Relaxed surfaces of YZr4N4 (C2/m)

Miller indices refer to the conventional cell with roughly a = 10.9 Å, b = 3.3 Å, c = 8.1 Å, beta = 119.5°. A slab's termination, or an adsorbate's site, needn't be the most stable one. Unless it was free, the lattice is the bulk crystal's, which may come from another functional.

A (31-2) slab (16 N, 4 Y and 16 Zr atoms), relaxed in RPBE:
36
Lattice="7.3575 0 0 -0.0308 7.4378 0 0 0 22.513" pbc="T T F"
N 2.284 0.77 7.677
N 6.595 2.335 7.678
N 0.723 5.123 7.699
N 5.015 6.647 7.71
Y -0.027 7.426 7.7
Zr 2.869 6.06 7.806
Zr 4.423 1.359 7.891
Zr 1.404 2.978 7.885
Zr 5.945 4.496 7.859
Zr 2.179 0.721 10.033
N 1.494 2.96 10.049
N 5.852 4.497 9.989
N 4.361 1.456 10.064
Y 6.616 2.189 10.121
Zr 0.704 5.202 10.118
Zr 5.156 6.713 10.117
N 7.319 7.366 10.072
Zr 3.665 3.629 10.177
Zr 1.452 3.011 12.336
Zr 4.413 1.438 12.395
Y 5.858 4.451 12.392
N 0.756 5.184 12.449
N 5.124 6.712 12.441
Zr 7.288 7.365 12.396
N 6.623 2.143 12.524
N 3.623 3.68 12.464
Zr 2.938 5.919 12.48
Zr 3.713 3.662 14.628
Zr 0.694 5.281 14.622
Zr 2.247 0.58 14.707
Zr 6.53 2.144 14.654
N 4.394 1.517 14.814
N 5.88 4.305 14.835
N 2.833 5.87 14.836
Y 5.113 6.651 14.813
N 0.071 7.431 14.803

A (31-2) slab with H added as an adsorbate (1 H, 16 N, 4 Y and 16 Zr atoms), relaxed in RPBE with the first 18 atoms held:
37
Lattice="7.3575 0 0 -0.0308 7.4378 0 0 0 22.513" pbc="T T F"
N 2.284 0.77 6.427
N 6.595 2.335 6.428
N 0.723 5.123 6.449
N 5.015 6.647 6.46
Y -0.027 7.426 6.45
Zr 4.423 1.359 6.641
Zr 1.404 2.978 6.635
Zr 5.945 4.496 6.609
Zr 2.869 6.06 6.556
N 5.852 4.497 8.739
Zr 2.179 0.721 8.783
N 4.361 1.456 8.814
N 1.494 2.96 8.799
N 7.319 7.366 8.822
Y 6.616 2.189 8.871
Zr 3.665 3.629 8.927
Zr 0.704 5.202 8.868
Zr 5.156 6.713 8.867
Zr 4.417 1.436 11.137
Zr 1.457 3.003 11.081
Y 5.858 4.452 11.138
Zr 7.291 7.367 11.145
N 3.623 3.685 11.211
N 0.757 5.184 11.198
Zr 2.94 5.925 11.222
N 5.13 6.718 11.193
N 6.615 2.145 11.274
H 1.439 3.013 13.318
Zr 2.251 0.579 13.442
Zr 6.521 2.145 13.403
Zr 3.722 3.676 13.376
Zr 0.693 5.292 13.361
N 4.399 1.511 13.56
N 5.878 4.309 13.588
N 2.841 5.868 13.576
Y 5.117 6.657 13.564
N 0.07 7.434 13.56
